Relaxed structures: P63mc CdSe(0001)A on P-3m1 BaMg2P2(0001)

4 cells of CdSe(0001)A on 4 of BaMg2P2(0001), with [1-210] along [11-20]; the film is strained by +0.5% and +0.5% in the plane and −0.4% along its normal. The learned potential PET-MAD placed the film on the substrate, for up to three pairs of terminations. DFT then relaxed up to 6 Å on each side of the interface, with the rest of the substrate held and the rest of the film rigid, and the same atoms of each slab alone.

The strained slab of P63mc CdSe(0001)A alone (28 Cd and 28 Se atoms), relaxed in r2SCAN+rVV10:
56
Lattice="8.7 0 0 -4.35 7.5345 0 0 0 35.84" pbc="T T F"
Cd 6.522 1.428 6.883
Se 0.213 2.37 6.864
Se 4.138 2.383 6.867
Cd -0.163 4.912 6.885
Cd 4.496 4.921 6.888
Se 2.166 6.267 6.904
Se -2.184 6.498 6.868
Cd 0.053 2.461 9.501
Cd 4.306 2.463 9.505
Cd -2.171 6.309 9.506
Cd 2.177 6.259 9.585
Se 6.527 1.258 10.401
Se -0.016 4.99 10.401
Se 4.369 4.992 10.402
Se 2.178 1.233 10.462
Cd 2.177 1.232 13.063
Cd 6.527 1.232 13.063
Cd 0.002 5 13.063
Cd 4.352 5 13.063
Se 0.002 2.488 13.917
Se 4.352 2.488 13.917
Se -2.173 6.255 13.917
Se 2.177 6.255 13.917
Cd 0.002 2.488 16.574
Cd 4.352 2.488 16.574
Cd -2.173 6.255 16.574
Cd 2.177 6.255 16.574
Se 2.177 1.232 17.427
Se 6.527 1.232 17.427
Se 0.002 5 17.427
Se 4.352 5 17.427
Cd 2.177 1.232 20.085
Cd 6.527 1.232 20.085
Cd 0.002 5 20.085
Cd 4.352 5 20.085
Se 0.002 2.488 20.938
Se 4.352 2.488 20.938
Se -2.173 6.255 20.938
Se 2.177 6.255 20.938
Cd 0.002 2.488 23.596
Cd 4.352 2.488 23.596
Cd -2.173 6.255 23.596
Cd 2.177 6.255 23.596
Se 2.169 1.236 24.38
Se 6.534 1.236 24.38
Se 0.002 4.99 24.376
Se 4.353 4.998 24.59
Cd 1.991 1.331 27.004
Cd 6.704 1.348 27.001
Cd 0.009 4.782 26.997
Cd 4.355 4.995 27.309
Se 2.091 6.31 27.948
Se 4.348 2.378 27.971
Se -2.076 6.304 27.958
Se 0.001 2.484 28.19
Cd 0.008 7.503 28.972

The interface (12 Ba, 28 Cd, 24 Mg, 24 P and 28 Se atoms), relaxed in r2SCAN+rVV10:
116
Lattice="8.7 0 0 -4.35 7.5345 0 0 0 60.48" pbc="T T F"
Mg 2.169 1.257 7.718
Mg 6.519 1.257 7.718
Mg -0.006 5.025 7.718
Mg 4.344 5.025 7.718
P -0.004 2.511 8.27
P 4.346 2.511 8.27
P -2.179 6.279 8.27
P 2.171 6.279 8.27
Ba 0.001 0.003 10.451
Ba 4.351 0.003 10.451
Ba -2.174 3.77 10.451
Ba 2.176 3.77 10.451
P 2.175 1.256 12.536
P 6.525 1.256 12.536
P 0 5.023 12.536
P 4.35 5.023 12.536
Mg 0 2.511 13.295
Mg 4.35 2.511 13.295
Mg -2.175 6.279 13.295
Mg 2.175 6.279 13.295
Mg 2.175 1.256 15.153
Mg 6.525 1.256 15.153
Mg 0 5.023 15.153
Mg 4.35 5.023 15.153
P 0 2.511 15.911
P 4.35 2.511 15.911
P -2.175 6.279 15.911
P 2.175 6.279 15.911
Ba 0 0 18.013
Ba 4.35 0 18.013
Ba -2.175 3.767 18.013
Ba 2.175 3.767 18.013
P 2.175 1.256 20.115
P 6.525 1.256 20.115
P 0 5.023 20.115
P 4.35 5.023 20.115
Mg 0 2.511 20.874
Mg 4.35 2.511 20.874
Mg -2.175 6.279 20.874
Mg 2.175 6.279 20.874
Mg 2.175 1.256 22.731
Mg 6.525 1.256 22.731
Mg 0 5.023 22.731
Mg 4.35 5.023 22.731
P 0 2.511 23.49
P 4.35 2.511 23.49
P -2.175 6.279 23.49
P 2.175 6.279 23.49
Ba 4.355 0.062 25.566
Ba 2.23 3.737 25.568
Ba 6.509 3.758 25.608
Ba 4.32 7.516 25.649
P 0.113 5.087 27.203
P 6.523 1.126 27.844
P 4.237 5.085 27.831
P 2.199 1.269 28.035
Mg -0.009 2.673 28.33
Mg -2.038 6.192 28.325
Mg 2.022 6.189 28.393
Mg 4.46 2.575 28.568
Se -1.799 3.989 29.555
Cd 2.134 1.229 30.644
Cd 6.567 1.3 30.592
Cd 4.408 5.034 30.589
Cd -0.238 4.889 31.449
Se 2.059 6.209 31.489
Se 4.282 2.467 31.603
Se 0.033 2.248 31.915
Se -2.393 6.435 31.918
Cd 4.244 2.437 34.299
Cd 2.109 6.227 34.258
Cd -0.093 2.413 34.505
Cd -2.294 6.227 34.507
Se 2.076 1.187 35.24
Se 6.426 1.187 35.24
Se -0.099 4.955 35.24
Se 4.251 4.955 35.24
Cd 2.076 1.187 37.897
Cd 6.426 1.187 37.897
Cd -0.099 4.955 37.897
Cd 4.251 4.955 37.897
Se -0.099 2.443 38.751
Se 4.251 2.443 38.751
Se -2.274 6.21 38.751
Se 2.076 6.21 38.751
Cd -0.099 2.443 41.408
Cd 4.251 2.443 41.408
Cd -2.274 6.21 41.408
Cd 2.076 6.21 41.408
Se 2.076 1.187 42.261
Se 6.426 1.187 42.261
Se -0.099 4.955 42.261
Se 4.251 4.955 42.261
Cd 2.076 1.187 44.919
Cd 6.426 1.187 44.919
Cd -0.099 4.955 44.919
Cd 4.251 4.955 44.919
Se -0.099 2.443 45.772
Se 4.251 2.443 45.772
Se -2.274 6.21 45.772
Se 2.076 6.21 45.772
Cd -0.108 2.445 48.424
Cd 4.248 2.444 48.423
Cd -2.279 6.212 48.431
Cd 2.072 6.217 48.424
Se 6.42 1.19 49.227
Se 2.07 1.188 49.296
Se -0.104 4.957 49.299
Se 4.246 4.956 49.297
Cd 6.422 1.193 51.887
Cd 2.074 1.706 51.888
Cd 0.34 4.701 51.894
Cd 3.803 4.7 51.892
Se -0.156 2.412 52.956
Se 4.302 2.413 52.96
Se 2.072 6.279 52.954

The strained slab of P63mc CdSe(0001)A alone (28 Cd and 28 Se atoms), relaxed in r2SCAN+rVV10:
56
Lattice="8.7 0 0 -4.35 7.5345 0 0 0 38.4" pbc="T T F"
Se 6.521 3.771 7.254
Cd 6.518 1.525 8.817
Cd -0.236 4.896 8.816
Cd 4.58 4.894 8.815
Se 2.175 6.28 9.422
Cd 2.159 1.268 9.93
Se 4.353 2.52 10.039
Se -2.177 6.276 10.039
Se -0.026 2.528 10.052
Cd 2.174 6.279 12.231
Cd -0.029 2.528 12.671
Cd 4.374 2.528 12.659
Cd -2.178 6.249 12.66
Se 2.17 1.258 13.417
Se 6.52 1.258 13.417
Se -0.005 5.025 13.417
Se 4.345 5.025 13.417
Cd 2.17 1.258 16.074
Cd 6.52 1.258 16.074
Cd -0.005 5.025 16.074
Cd 4.345 5.025 16.074
Se -0.005 2.514 16.928
Se 4.345 2.514 16.928
Se -2.18 6.281 16.928
Se 2.17 6.281 16.928
Cd -0.005 2.514 19.585
Cd 4.345 2.514 19.585
Cd -2.18 6.281 19.585
Cd 2.17 6.281 19.585
Se 2.17 1.258 20.438
Se 6.52 1.258 20.438
Se -0.005 5.025 20.438
Se 4.345 5.025 20.438
Cd 2.17 1.258 23.096
Cd 6.52 1.258 23.096
Cd -0.005 5.025 23.096
Cd 4.345 5.025 23.096
Se -0.005 2.514 23.949
Se 4.345 2.514 23.949
Se -2.18 6.281 23.949
Se 2.17 6.281 23.949
Cd -0.014 2.516 26.601
Cd 4.342 2.515 26.6
Cd -2.185 6.282 26.608
Cd 2.166 6.287 26.601
Se 6.515 1.261 27.404
Se 2.164 1.259 27.473
Se -0.01 5.028 27.477
Se 4.34 5.026 27.474
Cd 6.516 1.264 30.064
Cd 2.168 1.777 30.065
Cd 0.434 4.771 30.071
Cd 3.897 4.771 30.069
Se -0.062 2.483 31.133
Se 4.396 2.484 31.137
Se 2.166 6.35 31.131
